Relaxed structures from a DFT study of the etch step (*O)2Si(OH)2 + HF(g) + NH3(g) → (*O)SiF(OH)2 + *OH + NH3(g) (HF breaking the Si-O back bond, with NH3 as the proton's relay) on amorphous SiO2 with 4.1 OH per nm²

They can include metastable forms and reference structures, such as a clean host or a free molecule. Learned potentials proposed many of the starting structures, and made any amorphous part.

A slab (FH16NO60Si29), relaxed in r2SCAN+rVV10 with the first 34 atoms held:
107
Lattice="12.0481 0 0 -0.1842 12.0409 0 0 0 27.5" pbc="T T F"
H 6.495 8.504 6
H 1.397 2.37 6.221
H 5.891 4.253 6.189
H 11.44 11.547 6.235
O 0.269 11.591 6.618
O 0.771 2.226 6.933
O 8.161 3.645 7.092
H 10.633 4.226 7.212
Si 6.606 3.958 7.436
Si 6.571 8.685 7.449
Si 0.771 0.764 7.654
O 7.192 10.182 7.743
H 2.94 4.14 7.884
Si 9.444 3.98 8.027
O 5.941 2.668 8.148
O 7.549 7.546 8.092
O 5.076 8.57 8.086
O 2.237 0.405 8.21
O 6.488 5.182 8.481
O 9.145 0.083 8.704
O 11.695 0.874 8.784
O 9.067 5.368 8.81
O 3.884 10.753 8.875
O 9.703 2.679 8.951
Si 7.654 6.183 8.968
Si 7.948 10.878 9
Si 3.326 0.06 9.347
Si 10.2 1.178 9.301
Si 4.285 9.267 9.312
O 8.806 9.659 9.647
O 2.968 8.441 9.835
O 6.863 11.426 10.101
O 5.329 9.28 10.562
O 2.308 11.819 10.685
Si 3.017 4.294 9.331
O 3.009 5.89 9.467
O 4.469 1.165 9.657
Si 5.365 2.512 9.665
O 4.389 3.749 9.991
O 1.812 3.59 10.155
O 7.311 6.42 10.533
Si 2.841 7.022 10.574
O 6.536 2.608 10.793
O 10.347 1.096 10.902
Si 9.196 9.469 11.217
O 1.397 6.802 11.278
O 11.73 3.283 11.537
O 10.675 10 11.514
O 4.128 7.026 11.583
Si 1.297 3.315 11.67
O 8.998 7.953 11.711
Si 7.104 11.484 11.705
O 9.039 3.177 11.762
Si 10.454 2.369 11.91
Si 4.961 8.404 11.909
Si 7.611 2.428 11.996
Si 7.659 7.072 11.964
Si 2.004 0.283 12.143
O 7.961 0.852 12.061
O 8.168 10.347 12.102
O 1.95 1.919 12.216
O 0.323 11.798 12.372
O 6.397 7.973 12.497
O 1.69 4.588 12.635
Si 1.147 6.132 12.742
O 5.857 11.301 12.716
Si 11.407 10.599 12.827
O 3.97 9.246 12.858
O 7.931 6.013 13.147
O 11.694 6.175 13.338
O 2.758 11.613 13.263
O 10.727 1.849 13.401
O 0.221 9.349 13.385
O 7.103 2.778 13.489
H 4.8 5.479 13.662
O 1.955 7.176 13.719
O 10.328 11.262 13.869
Si 3.368 10.276 13.961
Si 1.151 8.464 14.38
Si 5.961 11.265 14.368
Si 10.316 0.732 14.494
H 8.026 10.388 14.486
N 4.659 5.742 14.633
H 3.741 6.174 14.692
Si 8.284 6.369 14.716
O 9.694 7.179 14.733
O 6.258 0.724 14.911
O 8.79 1.099 14.895
Si 7.366 1.892 14.856
H 5.365 6.441 14.876
Si 11.193 6.586 14.866
O 2.292 9.483 14.886
O 7.144 10.253 14.853
O 4.58 10.675 14.934
H 7.101 8.247 15.203
O 7.102 7.287 15.346
H 4.794 4.739 15.416
O 0.141 7.761 15.426
O 8.541 5.042 15.573
O 11.301 0.759 15.768
H 7.95 4.274 15.789
O 11.263 5.311 15.845
H 10.382 4.938 16.017
O 7.217 2.891 16.107
F 4.953 3.861 16.125
H 6.268 3.264 16.208
H 11.344 1.539 16.324

A slab (FH16NO60Si29), relaxed in r2SCAN+rVV10 with the first 34 atoms held:
107
Lattice="12.0481 0 0 -0.1842 12.0409 0 0 0 27.5" pbc="T T F"
H 6.495 8.504 6
H 1.397 2.37 6.221
H 5.891 4.253 6.189
H 11.44 11.547 6.235
O 0.269 11.591 6.618
O 0.771 2.226 6.933
O 8.161 3.645 7.092
H 10.633 4.226 7.212
Si 6.606 3.958 7.436
Si 6.571 8.685 7.449
Si 0.771 0.764 7.654
O 7.192 10.182 7.743
H 2.94 4.14 7.884
Si 9.444 3.98 8.027
O 5.941 2.668 8.148
O 7.549 7.546 8.092
O 5.076 8.57 8.086
O 2.237 0.405 8.21
O 6.488 5.182 8.481
O 9.145 0.083 8.704
O 11.695 0.874 8.784
O 9.067 5.368 8.81
O 3.884 10.753 8.875
O 9.703 2.679 8.951
Si 7.654 6.183 8.968
Si 7.948 10.878 9
Si 3.326 0.06 9.347
Si 10.2 1.178 9.301
Si 4.285 9.267 9.312
O 8.806 9.659 9.647
O 2.968 8.441 9.835
O 6.863 11.426 10.101
O 5.329 9.28 10.562
O 2.308 11.819 10.685
Si 3.012 4.293 9.33
O 3.004 5.888 9.473
O 4.471 1.164 9.659
Si 5.364 2.514 9.666
O 4.383 3.747 9.991
O 1.803 3.577 10.14
O 7.315 6.421 10.533
Si 2.838 7.023 10.579
O 6.533 2.616 10.799
O 10.349 1.101 10.903
Si 9.198 9.472 11.215
O 1.397 6.801 11.286
O 10.679 10.003 11.502
O 11.731 3.286 11.551
O 4.127 7.029 11.586
Si 1.3 3.317 11.662
O 8.999 7.958 11.714
Si 7.106 11.488 11.705
O 9.039 3.181 11.776
Si 10.455 2.37 11.916
Si 4.959 8.404 11.911
Si 7.609 2.432 12.002
Si 7.656 7.079 11.962
Si 2.007 0.288 12.14
O 7.962 0.858 12.052
O 8.173 10.354 12.102
O 1.956 1.923 12.212
O 0.326 11.804 12.369
O 6.401 7.982 12.497
O 1.719 4.589 12.611
O 5.862 11.313 12.722
Si 1.175 6.128 12.758
Si 11.417 10.595 12.813
O 3.972 9.259 12.853
O 7.942 6.026 13.149
O 11.712 6.158 13.35
O 2.764 11.628 13.264
O 10.724 1.841 13.407
O 0.232 9.346 13.364
O 7.098 2.772 13.5
O 1.969 7.199 13.707
O 10.338 11.246 13.861
Si 3.368 10.284 13.957
H 4.168 4.936 14.109
Si 1.166 8.472 14.367
Si 5.959 11.266 14.373
Si 10.303 0.71 14.483
H 8.013 10.365 14.482
Si 8.272 6.396 14.711
O 9.7 7.176 14.747
O 6.241 0.722 14.933
O 8.767 1.049 14.86
Si 7.358 1.881 14.865
Si 11.206 6.608 14.854
O 2.287 9.506 14.886
O 7.133 10.246 14.857
O 4.575 10.68 14.937
N 4.033 4.965 15.115
H 7.002 8.204 15.182
H 2.699 4.868 15.394
H 4.438 5.835 15.446
O 7.087 7.259 15.378
O 0.139 7.788 15.418
H 4.575 4.206 15.519
F 1.638 4.795 15.568
O 8.449 5.023 15.569
O 11.267 0.744 15.776
H 9.366 4.89 15.876
O 11.152 5.332 15.856
H -0.01 4.93 15.971
O 7.149 2.819 16.144
H 7.552 3.708 16.061
H 11.271 1.518 16.341

A slab (FH16NO60Si29), relaxed in r2SCAN+rVV10 with the first 34 atoms held:
107
Lattice="12.0481 0 0 -0.1842 12.0409 0 0 0 27.5" pbc="T T F"
H 6.495 8.504 6
H 1.397 2.37 6.221
H 5.891 4.253 6.189
H 11.44 11.547 6.235
O 0.269 11.591 6.618
O 0.771 2.226 6.933
O 8.161 3.645 7.092
H 10.633 4.226 7.212
Si 6.606 3.958 7.436
Si 6.571 8.685 7.449
Si 0.771 0.764 7.654
O 7.192 10.182 7.743
H 2.94 4.14 7.884
Si 9.444 3.98 8.027
O 5.941 2.668 8.148
O 7.549 7.546 8.092
O 5.076 8.57 8.086
O 2.237 0.405 8.21
O 6.488 5.182 8.481
O 9.145 0.083 8.704
O 11.695 0.874 8.784
O 9.067 5.368 8.81
O 3.884 10.753 8.875
O 9.703 2.679 8.951
Si 7.654 6.183 8.968
Si 7.948 10.878 9
Si 3.326 0.06 9.347
Si 10.2 1.178 9.301
Si 4.285 9.267 9.312
O 8.806 9.659 9.647
O 2.968 8.441 9.835
O 6.863 11.426 10.101
O 5.329 9.28 10.562
O 2.308 11.819 10.685
Si 3.017 4.294 9.331
O 3.01 5.89 9.466
O 4.469 1.165 9.657
Si 5.365 2.512 9.665
O 4.389 3.749 9.991
O 1.812 3.591 10.156
O 7.312 6.42 10.533
Si 2.841 7.022 10.573
O 6.535 2.608 10.794
O 10.347 1.097 10.902
Si 9.196 9.469 11.217
O 1.397 6.801 11.277
O 11.73 3.284 11.537
O 10.675 10.001 11.514
O 4.128 7.026 11.583
Si 1.297 3.315 11.671
O 8.998 7.953 11.711
Si 7.104 11.483 11.705
O 9.039 3.177 11.762
Si 10.454 2.37 11.91
Si 4.96 8.404 11.909
Si 7.611 2.428 11.996
Si 7.659 7.072 11.964
Si 2.004 0.283 12.143
O 7.961 0.852 12.062
O 8.168 10.348 12.102
O 1.951 1.92 12.217
O 0.323 11.799 12.372
O 6.397 7.973 12.497
O 1.69 4.588 12.637
Si 1.147 6.132 12.742
O 5.857 11.3 12.716
Si 11.408 10.599 12.826
O 3.969 9.247 12.857
O 7.931 6.013 13.147
O 11.693 6.175 13.337
O 2.758 11.613 13.263
O 10.726 1.849 13.401
O 0.221 9.349 13.384
O 7.105 2.777 13.491
H 4.799 5.48 13.662
O 1.954 7.176 13.718
O 10.328 11.262 13.869
Si 3.367 10.275 13.961
Si 1.151 8.464 14.379
Si 5.962 11.262 14.368
Si 10.318 0.732 14.494
H 8.025 10.38 14.479
N 4.651 5.732 14.634
H 3.731 6.16 14.692
Si 8.283 6.366 14.716
O 9.694 7.176 14.733
O 6.26 0.721 14.911
O 8.792 1.099 14.898
Si 7.368 1.889 14.857
H 5.353 6.432 14.887
Si 11.194 6.586 14.865
O 2.292 9.483 14.886
O 7.144 10.249 14.851
O 4.58 10.674 14.934
H 7.099 8.242 15.205
O 7.102 7.282 15.348
H 4.783 4.713 15.414
O 0.139 7.763 15.425
O 8.543 5.037 15.57
O 11.306 0.76 15.766
H 7.949 4.273 15.789
O 11.268 5.311 15.844
H 10.39 4.934 16.017
O 7.214 2.887 16.109
F 4.932 3.834 16.108
H 6.265 3.251 16.208
H 11.361 1.546 16.312

A slab (FH16NO60Si29), relaxed in r2SCAN+rVV10 with the first 34 atoms held:
107
Lattice="12.0481 0 0 -0.1842 12.0409 0 0 0 27.5" pbc="T T F"
H 6.495 8.504 6
H 1.397 2.37 6.221
H 5.891 4.253 6.189
H 11.44 11.547 6.235
O 0.269 11.591 6.618
O 0.771 2.226 6.933
O 8.161 3.645 7.092
H 10.633 4.226 7.212
Si 6.606 3.958 7.436
Si 6.571 8.685 7.449
Si 0.771 0.764 7.654
O 7.192 10.182 7.743
H 2.94 4.14 7.884
Si 9.444 3.98 8.027
O 5.941 2.668 8.148
O 7.549 7.546 8.092
O 5.076 8.57 8.086
O 2.237 0.405 8.21
O 6.488 5.182 8.481
O 9.145 0.083 8.704
O 11.695 0.874 8.784
O 9.067 5.368 8.81
O 3.884 10.753 8.875
O 9.703 2.679 8.951
Si 7.654 6.183 8.968
Si 7.948 10.878 9
Si 3.326 0.06 9.347
Si 10.2 1.178 9.301
Si 4.285 9.267 9.312
O 8.806 9.659 9.647
O 2.968 8.441 9.835
O 6.863 11.426 10.101
O 5.329 9.28 10.562
O 2.308 11.819 10.685
Si 3.015 4.298 9.329
O 3.032 5.893 9.458
O 4.47 1.161 9.659
Si 5.359 2.512 9.658
O 4.377 3.739 9.992
O 1.798 3.608 10.153
O 7.318 6.456 10.521
Si 2.868 7.021 10.57
O 6.547 2.622 10.763
O 10.349 1.1 10.904
Si 9.186 9.476 11.215
O 1.424 6.79 11.272
O 10.672 10.022 11.473
O 11.734 3.279 11.567
O 4.144 7.034 11.583
Si 1.303 3.32 11.67
O 9.019 7.965 11.736
Si 7.097 11.487 11.718
O 9.044 3.175 11.774
Si 10.455 2.364 11.921
Si 4.988 8.395 11.923
Si 7.604 2.441 11.971
Si 7.686 7.065 11.967
Si 2.003 0.294 12.132
O 7.951 0.868 12.053
O 8.165 10.354 12.094
O 1.964 1.927 12.212
O 0.312 11.829 12.351
O 6.422 7.945 12.521
O 1.703 4.579 12.644
Si 1.178 6.124 12.731
Si 11.411 10.613 12.773
O 5.864 11.335 12.756
O 4.004 9.252 12.878
O 8.031 5.915 13.03
O 11.701 6.158 13.293
O 0.22 9.364 13.337
O 2.738 11.611 13.252
O 10.737 1.81 13.408
O 7.044 2.812 13.447
O 1.924 7.186 13.728
O 10.335 11.232 13.855
Si 3.366 10.284 13.955
Si 1.14 8.484 14.343
Si 5.931 11.333 14.418
Si 10.24 0.696 14.458
Si 8.539 5.741 14.56
O 9.299 4.301 14.746
O 8.717 1.089 14.821
Si 7.321 1.926 14.796
Si 11.291 6.502 14.85
O 9.713 6.856 14.844
O 6.16 0.829 14.923
O 2.264 9.505 14.872
O 7.173 10.493 14.968
O 4.527 10.745 14.953
H 9.534 9.947 15.301
H 8.846 3.767 15.423
O 0.056 7.834 15.382
H 7.049 9.592 15.383
O 7.34 5.826 15.628
H 11.155 4.523 15.675
O 11.12 0.673 15.825
O 11.702 5.299 15.848
H 7.178 6.762 15.939
O 7.378 2.928 16.076
H 6.899 3.77 16.06
F 7.353 8.303 16.18
H 10.395 8.884 16.231
N 9.552 9.456 16.198
H 8.618 8.851 16.26
H 11.041 1.412 16.43
H 9.579 10.158 16.93

A slab (FH13O60Si29), relaxed in r2SCAN+rVV10 with the first 34 atoms held:
103
Lattice="12.0481 0 0 -0.1842 12.0409 0 0 0 27.5" pbc="T T F"
H 6.495 8.504 6
H 1.397 2.37 6.221
H 5.891 4.253 6.189
H 11.44 11.547 6.235
O 0.269 11.591 6.618
O 0.771 2.226 6.933
O 8.161 3.645 7.092
H 10.633 4.226 7.212
Si 6.606 3.958 7.436
Si 6.571 8.685 7.449
Si 0.771 0.764 7.654
O 7.192 10.182 7.743
H 2.94 4.14 7.884
Si 9.444 3.98 8.027
O 5.941 2.668 8.148
O 7.549 7.546 8.092
O 5.076 8.57 8.086
O 2.237 0.405 8.21
O 6.488 5.182 8.481
O 9.145 0.083 8.704
O 11.695 0.874 8.784
O 9.067 5.368 8.81
O 3.884 10.753 8.875
O 9.703 2.679 8.951
Si 7.654 6.183 8.968
Si 7.948 10.878 9
Si 3.326 0.06 9.347
Si 10.2 1.178 9.301
Si 4.285 9.267 9.312
O 8.806 9.659 9.647
O 2.968 8.441 9.835
O 6.863 11.426 10.101
O 5.329 9.28 10.562
O 2.308 11.819 10.685
Si 3.009 4.3 9.334
O 3.002 5.895 9.472
O 4.473 1.165 9.661
Si 5.363 2.519 9.671
O 4.384 3.753 9.985
O 1.807 3.593 10.161
O 7.303 6.455 10.52
Si 2.839 7.024 10.587
O 6.518 2.636 10.829
O 10.336 1.085 10.901
Si 9.202 9.465 11.214
O 1.406 6.791 11.306
O 11.72 3.271 11.536
O 10.704 9.92 11.509
O 4.132 7.039 11.583
Si 1.287 3.316 11.675
Si 7.109 11.48 11.707
O 9.044 3.171 11.79
O 8.974 7.95 11.763
Si 10.457 2.349 11.918
Si 4.928 8.427 11.914
O 7.948 0.859 12.047
Si 7.612 2.429 12.014
Si 7.592 7.096 11.96
Si 2.007 0.282 12.142
O 8.204 10.371 12.095
O 1.932 1.914 12.217
O 0.335 11.758 12.337
O 6.384 8.046 12.49
O 1.668 4.572 12.654
O 5.88 11.295 12.736
Si 1.174 6.128 12.783
O 3.935 9.29 12.834
Si 11.47 10.525 12.804
O 7.774 6.015 13.137
O 0.305 9.289 13.341
O 2.757 11.644 13.283
O 10.744 1.797 13.397
O 11.709 6.182 13.373
H 9.63 7.74 13.51
O 7.155 2.753 13.551
O 2 7.159 13.74
O 10.41 11.172 13.865
Si 3.367 10.298 13.971
H 5.807 4.214 14.128
Si 1.218 8.442 14.399
Si 5.981 11.247 14.39
Si 10.369 0.638 14.462
O 5.697 5.077 14.544
O 9.767 7.619 14.459
Si 7.018 5.993 14.593
H 8.058 10.41 14.639
O 8.807 0.889 14.793
Si 11.109 6.771 14.805
Si 7.462 1.8 14.883
O 2.308 9.509 14.911
O 7.143 10.217 14.873
O 4.586 10.683 14.937
O 6.286 0.705 14.952
H 6.971 8.248 15.099
O 6.616 7.368 15.282
O 0.189 7.775 15.45
F 8.089 5.238 15.541
O 11.317 0.718 15.761
O 10.832 5.596 15.865
H 9.91 5.339 15.963
O 7.458 2.686 16.211
H 7.57 3.641 16.165
H 11.333 1.516 16.292

A slab (FH13O60Si29), relaxed in r2SCAN+rVV10 with the first 34 atoms held:
103
Lattice="12.0481 0 0 -0.1842 12.0409 0 0 0 27.5" pbc="T T F"
H 6.495 8.504 6
H 1.397 2.37 6.221
H 5.891 4.253 6.189
H 11.44 11.547 6.235
O 0.269 11.591 6.618
O 0.771 2.226 6.933
O 8.161 3.645 7.092
H 10.633 4.226 7.212
Si 6.606 3.958 7.436
Si 6.571 8.685 7.449
Si 0.771 0.764 7.654
O 7.192 10.182 7.743
H 2.94 4.14 7.884
Si 9.444 3.98 8.027
O 5.941 2.668 8.148
O 7.549 7.546 8.092
O 5.076 8.57 8.086
O 2.237 0.405 8.21
O 6.488 5.182 8.481
O 9.145 0.083 8.704
O 11.695 0.874 8.784
O 9.067 5.368 8.81
O 3.884 10.753 8.875
O 9.703 2.679 8.951
Si 7.654 6.183 8.968
Si 7.948 10.878 9
Si 3.326 0.06 9.347
Si 10.2 1.178 9.301
Si 4.285 9.267 9.312
O 8.806 9.659 9.647
O 2.968 8.441 9.835
O 6.863 11.426 10.101
O 5.329 9.28 10.562
O 2.308 11.819 10.685
Si 3.012 4.3 9.334
O 3.013 5.896 9.464
O 4.472 1.164 9.66
Si 5.364 2.517 9.67
O 4.383 3.749 9.986
O 1.808 3.606 10.171
O 7.279 6.406 10.531
Si 2.842 7.022 10.579
O 6.52 2.629 10.822
O 10.338 1.078 10.9
Si 9.195 9.449 11.216
O 1.405 6.793 11.287
O 11.714 3.263 11.533
O 10.694 9.917 11.519
O 4.129 7.039 11.583
Si 1.278 3.318 11.678
O 8.964 7.925 11.667
Si 7.115 11.491 11.701
O 9.047 3.18 11.756
Si 10.447 2.347 11.91
Si 7.62 7.082 11.948
Si 4.939 8.417 11.911
O 7.961 0.867 12.04
Si 7.616 2.441 12.006
Si 1.989 0.28 12.136
O 8.183 10.356 12.1
O 1.924 1.915 12.22
O 0.316 11.762 12.332
O 6.388 8.014 12.508
O 1.623 4.581 12.665
O 5.86 11.345 12.713
Si 1.145 6.144 12.762
Si 11.461 10.52 12.808
O 3.968 9.283 12.854
O 7.782 6.029 13.177
O 11.672 6.258 13.323
O 2.733 11.626 13.277
O 10.708 1.805 13.401
O 0.335 9.313 13.352
O 7.196 2.783 13.54
O 1.994 7.153 13.726
O 10.407 11.17 13.876
Si 3.364 10.295 13.967
O 9.842 7.837 14.369
Si 1.23 8.438 14.397
Si 5.939 11.332 14.362
Si 10.339 0.636 14.457
F 5.561 5.851 14.519
H 8.017 10.501 14.529
Si 7.073 6.274 14.618
Si 11.072 6.857 14.742
O 8.769 0.85 14.776
O 7.124 10.317 14.845
O 6.24 0.78 14.936
Si 7.465 1.83 14.86
O 2.338 9.481 14.924
O 4.573 10.725 14.932
H 9.103 7.936 14.986
H 6.983 8.595 15.02
O 7.266 7.708 15.323
O 0.202 7.761 15.447
H 9.837 5.234 15.602
O 7.842 5.302 15.707
O 11.273 0.736 15.769
O 10.685 5.666 15.764
H 7.558 3.683 16.048
O 7.546 2.719 16.184
H 11.276 1.547 16.28
H 7.886 5.716 16.577

A slab (FH13O60Si29), relaxed in r2SCAN+rVV10 with the first 34 atoms held:
103
Lattice="12.0481 0 0 -0.1842 12.0409 0 0 0 27.5" pbc="T T F"
H 6.495 8.504 6
H 1.397 2.37 6.221
H 5.891 4.253 6.189
H 11.44 11.547 6.235
O 0.269 11.591 6.618
O 0.771 2.226 6.933
O 8.161 3.645 7.092
H 10.633 4.226 7.212
Si 6.606 3.958 7.436
Si 6.571 8.685 7.449
Si 0.771 0.764 7.654
O 7.192 10.182 7.743
H 2.94 4.14 7.884
Si 9.444 3.98 8.027
O 5.941 2.668 8.148
O 7.549 7.546 8.092
O 5.076 8.57 8.086
O 2.237 0.405 8.21
O 6.488 5.182 8.481
O 9.145 0.083 8.704
O 11.695 0.874 8.784
O 9.067 5.368 8.81
O 3.884 10.753 8.875
O 9.703 2.679 8.951
Si 7.654 6.183 8.968
Si 7.948 10.878 9
Si 3.326 0.06 9.347
Si 10.2 1.178 9.301
Si 4.285 9.267 9.312
O 8.806 9.659 9.647
O 2.968 8.441 9.835
O 6.863 11.426 10.101
O 5.329 9.28 10.562
O 2.308 11.819 10.685
Si 3.02 4.3 9.333
O 3.028 5.896 9.472
O 4.472 1.163 9.658
Si 5.366 2.511 9.669
O 4.389 3.746 9.992
O 1.811 3.609 10.163
O 7.274 6.431 10.52
Si 2.84 7.024 10.581
O 6.523 2.61 10.822
O 10.33 1.077 10.9
Si 9.195 9.442 11.214
O 1.394 6.793 11.274
O 11.712 3.27 11.513
O 10.685 9.939 11.514
O 4.12 7.039 11.601
Si 1.275 3.322 11.667
O 8.978 7.918 11.681
Si 7.11 11.462 11.713
O 9.041 3.164 11.761
Si 10.452 2.348 11.906
Si 4.942 8.424 11.914
Si 7.616 2.421 12.006
Si 7.624 7.081 11.952
Si 1.982 0.287 12.13
O 7.94 0.843 12.088
O 8.178 10.332 12.09
O 1.926 1.923 12.213
O 0.306 11.781 12.319
O 6.385 8.007 12.505
O 1.629 4.588 12.653
Si 1.124 6.146 12.747
O 5.863 11.276 12.73
Si 11.434 10.558 12.805
O 3.953 9.279 12.852
O 7.785 5.972 13.113
O 11.656 6.235 13.316
O 2.719 11.631 13.273
O 10.738 1.814 13.39
O 0.287 9.339 13.363
O 7.177 2.785 13.534
O 1.961 7.164 13.714
O 10.388 11.217 13.875
H 5.072 5.461 13.966
Si 3.348 10.298 13.961
Si 1.192 8.452 14.385
Si 5.96 11.258 14.383
Si 10.362 0.678 14.479
O 9.753 7.658 14.466
Si 7.168 5.989 14.618
O 5.69 5.337 14.691
Si 7.434 1.832 14.843
Si 11.084 6.772 14.772
H 7.152 9.423 14.808
O 6.273 0.73 14.917
O 8.846 1.065 14.91
O 2.309 9.486 14.908
O 7.192 10.38 14.928
O 4.545 10.731 14.933
F 7.078 7.497 15.137
H 9.56 8.357 15.097
O 0.168 7.77 15.436
O 8.117 5.22 15.671
O 11.355 0.748 15.751
H 9.855 5.333 15.847
O 10.806 5.536 15.757
H 7.824 4.319 15.937
O 7.311 2.773 16.18
H 11.378 1.555 16.269
H 6.432 2.826 16.564
